Relaxed structures from a DFT study of Sb on Si's site at the quadruple Shockley stacking fault (4,4) on (0001) in SiC (P63mc); 4H polytype

They can include metastable forms, forms that only their symmetry keeps from distorting, and reference structures, such as a clean host or a free molecule. Many lattices were held, and may come from another functional. Learned potentials proposed many of the starting structures, and made any amorphous part.

A periodic cell with the fault and a point defect at one site (144 C, 1 Sb and 143 Si atoms, charge +1), relaxed in r2SCAN:
288
Lattice="9.2277 -5.3276 0 0 10.6552 0 0 0 30.1986" pbc="T T T"
Si 4.615 -2.664 0.008
Si 7.69 -2.664 0.008
Si 0.001 0 0.008
Si 3.077 0 0.008
Si 6.153 0 0.008
Si 1.539 2.664 0.008
Si 4.615 2.664 0.008
Si 7.691 2.664 0.008
Si 0.001 5.328 0.008
Si 3.077 5.328 0.008
Si 6.153 5.328 0.008
Si 1.539 7.991 0.008
C 4.614 -2.664 1.9
C 7.69 -2.664 1.9
C 0 0 1.9
C 3.076 0 1.9
C 6.152 0 1.899
C 1.538 2.664 1.9
C 4.614 2.664 1.9
C 7.69 2.664 1.9
C 0.001 5.328 1.9
C 3.076 5.328 1.899
C 6.152 5.327 1.9
C 1.538 7.991 1.9
Si 6.152 -3.552 2.52
Si 1.538 -0.888 2.52
Si 4.615 -0.888 2.52
Si 7.69 -0.888 2.52
Si 0 1.776 2.52
Si 3.076 1.776 2.52
Si 6.152 1.776 2.52
Si 1.539 4.44 2.52
Si 4.614 4.44 2.52
Si 7.69 4.44 2.521
Si 0.001 7.103 2.52
Si 3.076 7.103 2.52
C 6.152 -3.552 4.408
C 1.538 -0.888 4.408
C 4.615 -0.888 4.408
C 7.69 -0.888 4.408
C 0 1.775 4.408
C 3.076 1.776 4.407
C 6.152 1.775 4.407
C 1.539 4.44 4.407
C 4.614 4.44 4.407
C 7.69 4.44 4.408
C 0 7.103 4.408
C 3.076 7.103 4.408
Si 7.69 -4.44 5.034
Si 3.076 -1.775 5.032
Si 6.152 -1.776 5.034
Si 1.538 0.888 5.033
Si 4.614 0.888 5.033
Si 7.69 0.888 5.034
Si 0.001 3.551 5.032
Si 3.076 3.552 5.033
Si 6.151 3.551 5.032
Si 1.538 6.216 5.034
Si 4.614 6.216 5.034
Si 0 8.879 5.034
C 7.689 -4.44 6.93
C 3.076 -1.775 6.927
C 6.152 -1.776 6.929
C 1.538 0.888 6.929
C 4.614 0.888 6.929
C 7.69 0.888 6.93
C 0.001 3.551 6.927
C 3.076 3.552 6.929
C 6.15 3.551 6.927
C 1.538 6.216 6.929
C 4.614 6.216 6.929
C -0.001 8.879 6.93
Si 6.152 -3.552 7.548
Si 1.538 -0.888 7.545
Si 4.614 -0.888 7.545
Si 7.692 -0.889 7.544
Si 0 1.776 7.545
Si 3.076 1.776 7.545
Si 6.152 1.776 7.545
Si 1.538 4.44 7.545
Si 4.614 4.44 7.545
Si 7.687 4.438 7.544
Si 0 7.103 7.548
Si 3.076 7.106 7.544
C 6.152 -3.552 9.441
C 1.536 -0.887 9.438
C 4.615 -0.888 9.438
C 7.695 -0.891 9.435
C 0 1.775 9.438
C 3.076 1.776 9.439
C 6.152 1.774 9.438
C 1.539 4.44 9.438
C 4.612 4.44 9.438
C 7.684 4.437 9.435
C 0 7.104 9.442
C 3.076 7.11 9.435
Si 6.16 -0.005 10.047
Si 3.076 5.337 10.047
Si 9.219 5.323 10.047
Si 4.614 -2.662 10.059
Si 7.691 -2.665 10.059
Si 3.076 -0.001 10.053
Si 1.537 2.664 10.053
Si 4.614 2.664 10.053
Si 7.688 2.663 10.059
Si 0.002 5.327 10.059
Si 6.149 5.327 10.059
Si 1.537 7.993 10.059
C 6.17 -0.011 11.936
C 3.076 5.348 11.936
C 9.209 5.317 11.936
C 4.615 -2.659 11.955
C 7.694 -2.667 11.955
C 3.076 0.001 11.955
C 1.539 2.663 11.955
C 4.613 2.663 11.955
C 7.685 2.66 11.955
C 0.005 5.326 11.955
C 6.146 5.326 11.955
C 1.536 7.997 11.955
Si 1.511 0.872 12.528
Si 4.64 0.872 12.528
Si 3.076 3.582 12.528
Si 6.158 -1.782 12.574
Si 7.698 0.885 12.574
Si 9.221 3.546 12.574
Si -0.001 3.552 12.578
Si 6.152 3.552 12.578
Si 1.536 6.224 12.574
Si 4.615 6.224 12.574
Si 7.681 6.213 12.574
Si 3.076 8.878 12.578
C 1.396 0.805 14.412
C 4.756 0.806 14.412
C 3.076 3.715 14.412
C 3.076 -1.768 14.475
C 6.172 -1.792 14.468
C 7.714 0.877 14.468
C 0.007 3.547 14.474
C 6.145 3.548 14.474
C 9.207 3.536 14.468
C 1.535 6.241 14.468
C 4.617 6.241 14.468
C 7.666 6.205 14.468
Si 6.152 -3.552 15.107
Si 9.171 -3.555 15.11
Si 4.644 -0.936 15.11
Si 7.696 -0.892 15.11
Sb 3.076 1.775 15.11
Si 6.209 1.773 15.11
Si 7.683 4.436 15.11
Si 1.512 4.49 15.11
Si 4.64 4.49 15.11
Si 0 7.103 15.107
Si 3.076 7.11 15.11
Si 1.507 9.719 15.11
C 6.152 -3.552 17.001
C 1.536 -0.887 17.001
C 4.616 -0.887 17.001
C 7.692 -0.889 17.002
C 0.001 1.773 17.001
C 6.151 1.773 17.001
C 1.54 4.44 17.001
C 4.612 4.44 17.001
C 7.688 4.438 17.001
C 0 7.103 17.001
C 3.076 7.105 17.002
C 3.076 1.776 17.178
Si 6.158 -1.779 17.638
Si 7.695 0.884 17.638
Si 9.222 3.548 17.638
Si -0.001 3.552 17.637
Si 6.153 3.552 17.637
Si 1.538 6.221 17.638
Si 4.614 6.221 17.638
Si 7.685 6.212 17.638
Si 3.076 8.878 17.637
Si 1.504 0.868 17.684
Si 4.648 0.868 17.684
Si 3.076 3.59 17.684
C 3.076 -1.775 19.517
C 6.154 -1.776 19.519
C 1.528 0.882 19.546
C 4.624 0.882 19.546
C 7.691 0.886 19.519
C 0.002 3.55 19.517
C 3.076 3.563 19.546
C 6.151 3.551 19.518
C 9.226 3.551 19.519
C 1.539 6.217 19.519
C 4.613 6.217 19.519
C 7.689 6.214 19.519
Si 4.615 -2.663 20.152
Si 7.691 -2.666 20.153
Si 3.076 -0.005 20.164
Si 6.162 -0.006 20.166
Si 1.534 2.666 20.164
Si 4.618 2.666 20.164
Si 7.69 2.662 20.153
Si 0.002 5.327 20.153
Si 3.076 5.338 20.166
Si 6.15 5.328 20.153
Si 9.219 5.322 20.166
Si 1.537 7.992 20.152
C 4.614 -2.663 22.033
C 7.691 -2.665 22.033
C 3.076 -0.001 22.04
C 6.157 -0.003 22.042
C 1.538 2.664 22.04
C 4.615 2.664 22.04
C 7.69 2.663 22.033
C 0.002 5.327 22.033
C 3.076 5.332 22.041
C 6.151 5.327 22.033
C 9.224 5.325 22.041
C 1.538 7.992 22.033
Si 6.152 -3.552 22.664
Si 9.227 -3.553 22.668
Si 4.616 -0.889 22.668
Si 7.693 -0.89 22.668
Si 3.076 1.775 22.669
Si 6.154 1.775 22.669
Si 1.539 4.441 22.668
Si 4.614 4.441 22.668
Si 7.687 4.438 22.668
Si 0.001 7.103 22.664
Si 3.076 7.107 22.668
Si 1.537 9.766 22.668
C 6.152 -3.552 24.545
C 1.538 -0.888 24.547
C 4.615 -0.888 24.547
C 7.692 -0.889 24.547
C 0 1.775 24.548
C 3.077 1.776 24.548
C 6.153 1.775 24.548
C 1.539 4.44 24.548
C 4.615 4.44 24.548
C 7.689 4.438 24.547
C 0.001 7.103 24.545
C 3.077 7.105 24.547
Si 7.69 -4.44 25.181
Si 3.077 -1.775 25.182
Si 6.153 -1.776 25.181
Si 1.538 0.887 25.181
Si 4.615 0.887 25.181
Si 7.691 0.887 25.181
Si 0.001 3.551 25.182
Si 3.077 3.552 25.181
Si 6.152 3.551 25.182
Si 1.539 6.216 25.18
Si 4.614 6.216 25.18
Si 0 8.879 25.18
C 7.69 -4.44 27.068
C 3.077 -1.776 27.069
C 6.153 -1.776 27.068
C 1.539 0.888 27.068
C 4.615 0.888 27.068
C 7.691 0.888 27.068
C 0.001 3.551 27.069
C 3.077 3.552 27.069
C 6.152 3.551 27.069
C 1.539 6.216 27.068
C 4.615 6.216 27.068
C 0.001 8.879 27.068
Si 6.153 -3.552 27.693
Si 1.539 -0.888 27.693
Si 4.615 -0.888 27.694
Si 7.691 -0.888 27.694
Si 0.001 1.775 27.694
Si 3.077 1.776 27.694
Si 6.153 1.775 27.694
Si 1.539 4.44 27.693
Si 4.615 4.44 27.694
Si 7.69 4.439 27.693
Si 0.001 7.103 27.693
Si 3.077 7.103 27.693
C 6.153 -3.552 29.577
C 1.539 -0.888 29.577
C 4.615 -0.888 29.577
C 7.691 -0.888 29.577
C 0.001 1.776 29.577
C 3.077 1.776 29.577
C 6.153 1.776 29.577
C 1.539 4.44 29.577
C 4.615 4.44 29.577
C 7.691 4.44 29.577
C 0.001 7.103 29.577
C 3.077 7.103 29.577

A periodic cell with the fault and a point defect at one site (144 C, 1 Sb and 143 Si atoms, charge +1), relaxed in r2SCAN:
288
Lattice="9.2277 -5.3276 0 0 10.6552 0 0 0 30.1986" pbc="T T T"
Si 7.69 -2.665 0.012
Si 3.076 -0.002 0.012
Si 6.152 -0.002 0.012
Si 1.538 2.663 0.012
Si 4.614 2.662 0.012
Si 7.69 2.662 0.013
Si 0 5.326 0.012
Si 3.076 5.326 0.012
Si 6.152 5.326 0.012
Si 1.538 7.99 0.012
Si 4.614 7.99 0.012
Si 0 10.654 0.012
C 4.614 -2.665 1.902
C 7.69 -2.664 1.901
C 0 -0.001 1.902
C 3.076 -0.001 1.902
C 6.152 -0.001 1.902
C 1.538 2.663 1.902
C 4.614 2.663 1.901
C 7.69 2.663 1.902
C 0 5.327 1.902
C 3.076 5.327 1.902
C 6.152 5.327 1.902
C 1.538 7.991 1.902
Si 6.152 -3.552 2.525
Si 1.538 -0.889 2.525
Si 4.614 -0.889 2.525
Si 7.69 -0.889 2.525
Si 0 1.775 2.525
Si 3.076 1.775 2.525
Si 6.152 1.775 2.525
Si 1.538 4.439 2.525
Si 4.614 4.439 2.525
Si 7.69 4.439 2.525
Si 0 7.103 2.525
Si 3.076 7.103 2.525
C 6.152 -3.552 4.41
C 1.538 -0.888 4.41
C 4.614 -0.888 4.41
C 7.69 -0.888 4.41
C 0 1.776 4.41
C 3.076 1.776 4.41
C 6.152 1.776 4.41
C 1.538 4.44 4.41
C 4.614 4.44 4.41
C 7.69 4.44 4.41
C 0 7.104 4.41
C 3.076 7.104 4.41
Si 7.69 -4.44 5.038
Si 3.076 -1.776 5.038
Si 6.152 -1.776 5.038
Si 1.538 0.888 5.038
Si 4.613 0.888 5.038
Si 7.69 0.888 5.038
Si 0 3.552 5.038
Si 3.076 3.552 5.038
Si 6.152 3.552 5.038
Si 1.538 6.216 5.038
Si 4.614 6.216 5.038
Si 0 8.88 5.038
C 7.69 -4.439 6.932
C 3.076 -1.775 6.931
C 6.152 -1.775 6.931
C 1.538 0.888 6.932
C 4.614 0.888 6.931
C 7.69 0.888 6.931
C 0 3.552 6.931
C 3.076 3.552 6.931
C 6.152 3.552 6.932
C 1.538 6.215 6.932
C 4.614 6.216 6.931
C 0 8.88 6.932
Si 6.152 -3.552 7.549
Si 7.69 -0.888 7.55
Si 6.152 1.776 7.55
Si 4.614 4.44 7.55
Si 0 7.104 7.55
Si 3.076 7.104 7.55
Si 1.538 -0.888 7.551
Si 4.614 -0.888 7.551
Si 0 1.776 7.551
Si 3.076 1.776 7.551
Si 1.538 4.439 7.551
Si 7.69 4.44 7.551
C 6.153 -3.552 9.439
C 1.538 -0.888 9.442
C 4.614 -0.887 9.442
C 7.691 -0.887 9.439
C 0 1.776 9.442
C 3.076 1.776 9.442
C 6.152 1.776 9.439
C 1.538 4.44 9.442
C 4.614 4.44 9.439
C 7.691 4.44 9.442
C 0 7.105 9.439
C 3.076 7.105 9.439
Si 4.615 -2.664 10.058
Si 7.69 -2.663 10.06
Si 0.001 0.001 10.062
Si 3.075 0.001 10.061
Si 6.153 0 10.059
Si 1.538 2.664 10.061
Si 4.615 2.665 10.06
Si 7.689 2.664 10.058
Si 0 5.329 10.059
Si 3.076 5.329 10.059
Si 6.151 5.328 10.058
Si 1.538 7.991 10.06
C 4.618 -2.665 11.95
C 7.69 -2.663 11.953
C 0.001 0 11.958
C 3.076 0 11.958
C 6.155 -0.002 11.95
C 1.539 2.664 11.958
C 4.615 2.664 11.953
C 7.687 2.663 11.95
C 0.001 5.331 11.95
C 3.076 5.331 11.95
C 6.15 5.326 11.95
C 1.538 7.991 11.953
Si 6.153 -1.776 12.572
Si 9.227 -1.769 12.565
Si 1.539 0.888 12.576
Si 4.62 0.886 12.565
Si 7.69 0.888 12.57
Si 9.224 3.547 12.565
Si 3.078 3.558 12.565
Si 6.152 3.552 12.572
Si 1.539 6.216 12.572
Si 4.615 6.216 12.57
Si 7.684 6.214 12.565
Si 3.081 8.875 12.565
C 6.152 -1.776 14.468
C 9.225 -1.765 14.456
C 1.539 0.887 14.496
C 4.627 0.884 14.456
C 7.69 0.887 14.463
C 9.22 3.542 14.456
C 3.08 3.562 14.456
C 6.153 3.552 14.468
C 1.539 6.214 14.468
C 4.615 6.215 14.464
C 7.679 6.212 14.457
C 3.085 8.87 14.456
Si 9.198 -3.535 15.051
Si 4.615 -0.889 15.091
Si 7.685 -0.882 15.093
Si 3.108 1.793 15.051
Si 6.161 1.777 15.093
Si 9.226 1.767 15.093
Si 1.539 4.44 15.091
Si 4.621 4.445 15.093
Si 7.69 4.439 15.091
Si 3.079 7.095 15.093
Si 6.144 7.105 15.093
Si 1.539 9.731 15.051
C 9.088 -3.472 16.942
C 3.217 1.856 16.942
C 1.539 9.604 16.942
C 4.609 -0.886 16.993
C 7.672 -0.873 16.993
C 6.176 1.782 16.993
C 9.224 1.75 16.993
C 1.539 4.432 16.993
C 7.697 4.442 16.993
C 4.633 4.455 16.993
C 3.082 7.078 16.993
C 6.13 7.11 16.993
Si 6.149 -1.775 17.626
Si 9.202 -1.727 17.628
Sb 1.539 0.887 17.632
Si 4.672 0.885 17.628
Si 7.691 0.887 17.627
Si 9.198 3.502 17.628
Si 3.104 3.601 17.628
Si 6.157 3.553 17.626
Si 1.539 6.21 17.626
Si 4.615 6.214 17.627
Si 7.634 6.212 17.628
Si 3.107 8.83 17.628
C 3.077 -1.777 19.514
C 6.153 -1.778 19.512
C 4.615 0.886 19.514
C 7.691 0.886 19.514
C 6.153 3.55 19.512
C 0.001 3.55 19.514
C 3.077 3.55 19.514
C 1.539 6.214 19.512
C 4.615 6.214 19.514
C 7.691 6.213 19.514
C 0.001 8.878 19.514
C 1.539 0.886 19.694
Si 7.688 -2.664 20.151
Si 3.11 -0.021 20.197
Si 6.158 -0.005 20.152
Si 1.539 2.701 20.197
Si 4.618 2.664 20.151
Si 7.686 2.659 20.152
Si 0.001 5.332 20.152
Si 3.077 5.332 20.152
Si 6.148 5.323 20.152
Si 9.195 5.307 20.197
Si 1.539 7.987 20.151
Si 4.62 7.987 20.152
C 4.616 -2.666 22.033
C 7.691 -2.666 22.031
C 6.154 -0.003 22.033
C 4.614 2.662 22.031
C 7.689 2.662 22.033
C 0.001 5.327 22.033
C 3.076 5.327 22.033
C 6.151 5.324 22.033
C 1.539 7.99 22.031
C 3.087 -0.008 22.059
C 1.539 2.674 22.059
C 9.218 5.32 22.059
Si 9.224 -3.551 22.676
Si 4.624 -0.895 22.679
Si 7.692 -0.89 22.666
Si 3.081 1.776 22.676
Si 6.152 1.772 22.666
Si 1.539 4.449 22.679
Si 4.613 4.438 22.666
Si 7.681 4.432 22.679
Si 0 7.103 22.666
Si 3.078 7.103 22.666
Si 6.153 7.1 22.666
Si 1.539 9.761 22.676
C 7.691 -0.89 24.545
C 6.152 1.773 24.545
C 4.614 4.437 24.546
C 0.001 7.102 24.545
C 3.077 7.102 24.546
C 6.153 7.101 24.546
C 4.619 -0.892 24.554
C 0 1.775 24.552
C 3.078 1.775 24.552
C 1.539 4.443 24.554
C 7.686 4.435 24.554
C 1.539 9.764 24.552
Si 6.156 -1.78 25.186
Si 1.539 0.886 25.185
Si 4.616 0.885 25.185
Si 7.691 0.886 25.182
Si 6.15 3.548 25.186
Si 0.001 3.552 25.185
Si 3.077 3.552 25.185
Si 1.539 6.217 25.186
Si 4.615 6.214 25.182
Si 7.689 6.213 25.185
Si -0.001 8.877 25.185
Si 3.078 8.877 25.185
C 6.154 -1.778 27.071
C 1.538 0.886 27.07
C 4.615 0.886 27.071
C 7.69 0.886 27.068
C 6.151 3.549 27.071
C 0.001 3.55 27.071
C 3.076 3.55 27.071
C 1.538 6.216 27.071
C 4.614 6.214 27.068
C 7.69 6.214 27.071
C 0 8.877 27.071
C 3.077 8.877 27.071
Si 4.615 -0.89 27.697
Si 7.691 -0.889 27.698
Si 0 1.774 27.698
Si 3.076 1.774 27.698
Si 6.152 1.774 27.698
Si 1.538 4.439 27.697
Si 4.614 4.438 27.698
Si 7.689 4.437 27.697
Si 0 7.102 27.698
Si 3.077 7.102 27.698
Si 6.152 7.101 27.698
Si 1.538 9.765 27.698
C 4.614 -0.889 29.578
C 7.69 -0.889 29.579
C 0 1.774 29.579
C 3.076 1.774 29.579
C 6.152 1.774 29.579
C 1.538 4.439 29.578
C 4.614 4.439 29.579
C 7.69 4.438 29.578
C 0 7.102 29.579
C 3.076 7.102 29.579
C 6.152 7.102 29.579
C 1.538 9.766 29.579

A periodic cell with the fault and a point defect at one site (144 C, 1 Sb and 143 Si atoms, charge +1), relaxed in r2SCAN:
288
Lattice="9.2277 -5.3276 0 0 10.6552 0 0 0 30.1986" pbc="T T T"
Si 4.614 -2.664 0.003
Si 7.69 -2.664 0.003
Si 0 0 0.003
Si 3.076 0 0.003
Si 6.152 0 0.003
Si 1.538 2.663 0.003
Si 4.614 2.664 0.003
Si 7.69 2.664 0.003
Si 0 5.327 0.003
Si 3.076 5.327 0.003
Si 6.152 5.327 0.003
Si 1.538 7.991 0.003
C 4.614 -2.664 1.896
C 7.69 -2.664 1.896
C 0 0 1.897
C 3.076 0 1.897
C 6.152 0 1.896
C 1.538 2.664 1.897
C 4.614 2.664 1.897
C 7.69 2.664 1.896
C 0 5.328 1.896
C 3.076 5.328 1.896
C 6.152 5.327 1.896
C 1.538 7.991 1.897
Si 6.152 -3.552 2.514
Si 1.538 -0.888 2.515
Si 4.614 -0.888 2.515
Si 7.69 -0.888 2.514
Si 0 1.776 2.515
Si 3.076 1.776 2.515
Si 6.152 1.775 2.514
Si 1.538 4.44 2.515
Si 4.614 4.44 2.514
Si 7.69 4.439 2.515
Si 0 7.103 2.514
Si 3.076 7.103 2.514
C 6.152 -3.553 4.404
C 1.538 -0.888 4.405
C 4.615 -0.889 4.405
C 7.691 -0.888 4.404
C 0 1.776 4.405
C 3.076 1.776 4.405
C 6.152 1.775 4.404
C 1.538 4.44 4.405
C 4.613 4.44 4.404
C 7.689 4.439 4.405
C -0.001 7.104 4.404
C 3.077 7.104 4.404
Si 7.69 -4.44 5.028
Si 3.077 -1.776 5.028
Si 6.154 -1.777 5.027
Si 1.538 0.888 5.028
Si 4.614 0.888 5.028
Si 7.69 0.888 5.03
Si 0 3.552 5.028
Si 3.076 3.552 5.028
Si 6.15 3.55 5.027
Si 1.538 6.218 5.027
Si 4.614 6.215 5.03
Si 0 8.879 5.028
C 3.078 -1.775 6.926
C 6.158 -1.779 6.922
C 1.538 0.888 6.927
C 4.614 0.886 6.926
C 7.69 0.888 6.928
C 6.147 3.548 6.922
C 0.002 3.553 6.926
C 3.075 3.552 6.926
C 9.227 3.552 6.926
C 1.538 6.222 6.922
C 4.614 6.215 6.928
C 7.69 6.214 6.926
Si 6.153 -3.553 7.544
Si 1.538 -0.889 7.539
Si 4.623 -0.893 7.533
Si 7.692 -0.889 7.544
Si -0.001 1.776 7.539
Si 3.077 1.776 7.539
Si 6.151 1.774 7.544
Si 1.538 4.449 7.533
Si 4.612 4.439 7.544
Si 7.681 4.434 7.533
Si 0 7.105 7.544
Si 3.077 7.105 7.544
C 1.538 -0.887 9.44
C 4.632 -0.899 9.421
C 7.695 -0.889 9.439
C 0.001 1.775 9.44
C 3.075 1.775 9.44
C 6.148 1.772 9.439
C 9.226 1.781 9.439
C 4.609 4.438 9.439
C 7.671 4.429 9.421
C 1.538 4.461 9.421
C 3.077 7.108 9.439
C 6.155 7.1 9.439
Si 3.104 -0.016 10.013
Si 1.538 2.696 10.013
Si 9.2 5.312 10.013
Si 7.689 -2.663 10.063
Si 6.16 -0.003 10.06
Si 9.226 0.008 10.06
Si 4.615 2.664 10.062
Si 7.683 2.658 10.06
Si 3.078 5.336 10.06
Si 6.144 5.325 10.06
Si 1.538 7.99 10.062
Si 4.62 7.986 10.06
C 3.219 -0.083 11.899
C 1.538 2.829 11.899
C 9.085 5.245 11.899
C 7.695 -2.667 11.959
C 6.175 -0.009 11.955
C 9.224 0.025 11.955
C 7.67 2.648 11.955
C 4.609 2.661 11.959
C 6.128 5.318 11.955
C 3.079 5.352 11.955
C 1.538 7.997 11.959
C 4.634 7.976 11.955
Si 6.156 -1.779 12.592
Si 9.198 -1.727 12.591
Sb 1.538 0.888 12.588
Si 4.671 0.889 12.591
Si 7.69 0.888 12.589
Si 6.147 3.549 12.592
Si 9.2 3.501 12.591
Si 3.105 3.601 12.591
Si 1.538 6.221 12.592
Si 4.614 6.215 12.589
Si 7.632 6.217 12.592
Si 3.104 8.829 12.591
C 7.69 -4.44 14.477
C 3.076 -1.775 14.477
C 6.151 -1.776 14.478
C 4.613 0.887 14.477
C 7.689 0.888 14.476
C 0 3.551 14.477
C 3.075 3.551 14.477
C 6.152 3.552 14.478
C 1.538 6.215 14.478
C 4.614 6.215 14.476
C 0 8.88 14.477
C 1.538 0.888 14.65
Si 4.616 -0.89 15.121
Si 7.686 -0.885 15.119
Si 6.156 1.777 15.119
Si 9.226 1.771 15.119
Si 1.538 4.442 15.121
Si 4.617 4.443 15.119
Si 7.687 4.438 15.121
Si 3.077 7.098 15.119
Si 6.147 7.105 15.12
Si 9.195 -3.533 15.163
Si 3.108 1.794 15.163
Si 1.538 9.73 15.163
C 6.151 -3.552 17.006
C 9.218 -3.547 17.031
C 4.612 -0.888 17.008
C 7.689 -0.887 17.006
C 3.085 1.781 17.031
C 6.152 1.776 17.006
C 1.538 4.438 17.008
C 4.614 4.44 17.006
C 7.691 4.44 17.008
C -0.001 7.102 17.006
C 3.076 7.102 17.006
C 1.538 9.756 17.031
Si 6.152 -1.776 17.639
Si 9.225 -1.769 17.649
Si 1.538 0.888 17.649
Si 4.621 0.886 17.649
Si 7.689 0.888 17.639
Si 9.223 3.546 17.649
Si 3.078 3.558 17.649
Si 6.151 3.551 17.639
Si 1.538 6.215 17.639
Si 4.614 6.215 17.639
Si 7.682 6.214 17.649
Si 3.08 8.874 17.649
C 3.078 -1.778 19.525
C 6.152 -1.777 19.519
C 1.538 0.887 19.524
C 4.616 0.886 19.525
C 7.69 0.887 19.519
C 9.225 3.55 19.525
C 0 3.554 19.525
C 3.076 3.554 19.525
C 6.151 3.551 19.519
C 1.538 6.216 19.519
C 4.614 6.215 19.519
C 7.687 6.214 19.525
Si 4.615 -2.665 20.154
Si 7.689 -2.664 20.154
Si 3.077 -0.001 20.155
Si 6.153 -0.002 20.154
Si 1.538 2.665 20.155
Si 4.614 2.664 20.154
Si 7.688 2.662 20.154
Si 0 5.329 20.154
Si 3.076 5.329 20.154
Si 6.15 5.326 20.154
Si 9.226 5.326 20.155
Si 1.538 7.99 20.154
C 4.615 -2.665 22.034
C 7.69 -2.664 22.034
C 0 -0.001 22.035
C 3.076 -0.001 22.035
C 6.153 -0.001 22.034
C 1.538 2.663 22.035
C 4.614 2.663 22.034
C 7.689 2.663 22.034
C 0 5.328 22.034
C 3.076 5.328 22.034
C 6.151 5.327 22.034
C 1.538 7.991 22.034
Si 6.152 -3.553 22.663
Si 1.538 -0.889 22.663
Si 4.614 -0.889 22.663
Si 7.69 -0.889 22.663
Si 0 1.775 22.663
Si 3.076 1.775 22.663
Si 6.152 1.775 22.663
Si 1.538 4.44 22.663
Si 4.613 4.439 22.663
Si 7.689 4.439 22.663
Si 0 7.103 22.663
Si 3.076 7.103 22.663
C 6.152 -3.552 24.544
C 1.538 -0.888 24.545
C 4.614 -0.888 24.544
C 7.69 -0.888 24.545
C 0 1.775 24.545
C 3.076 1.775 24.545
C 6.152 1.775 24.544
C 1.538 4.439 24.544
C 4.614 4.439 24.544
C 7.69 4.439 24.544
C 0 7.103 24.544
C 3.076 7.103 24.545
Si 7.69 -4.44 25.176
Si 3.076 -1.776 25.176
Si 6.152 -1.776 25.176
Si 1.538 0.888 25.176
Si 4.614 0.887 25.176
Si 7.69 0.887 25.176
Si 0 3.551 25.176
Si 3.076 3.551 25.176
Si 6.152 3.551 25.176
Si 1.538 6.215 25.176
Si 4.614 6.215 25.176
Si 0 8.879 25.176
C 7.69 -4.44 27.066
C 3.076 -1.776 27.066
C 6.152 -1.776 27.066
C 1.538 0.888 27.066
C 4.614 0.888 27.066
C 7.69 0.888 27.066
C 0 3.551 27.066
C 3.076 3.551 27.066
C 6.152 3.551 27.066
C 1.538 6.215 27.066
C 4.614 6.215 27.066
C 0 8.879 27.066
Si 6.152 -3.552 27.688
Si 1.538 -0.888 27.688
Si 4.614 -0.888 27.688
Si 7.69 -0.888 27.688
Si 0 1.775 27.688
Si 3.076 1.775 27.689
Si 6.152 1.776 27.688
Si 1.538 4.439 27.688
Si 4.614 4.439 27.688
Si 7.69 4.439 27.688
Si 0 7.103 27.688
Si 3.076 7.103 27.688
C 6.152 -3.552 29.574
C 1.538 -0.888 29.574
C 4.614 -0.888 29.574
C 7.69 -0.888 29.574
C 0 1.776 29.574
C 3.076 1.776 29.574
C 6.152 1.776 29.574
C 1.538 4.439 29.574
C 4.614 4.439 29.574
C 7.69 4.439 29.574
C 0 7.103 29.574
C 3.076 7.103 29.574
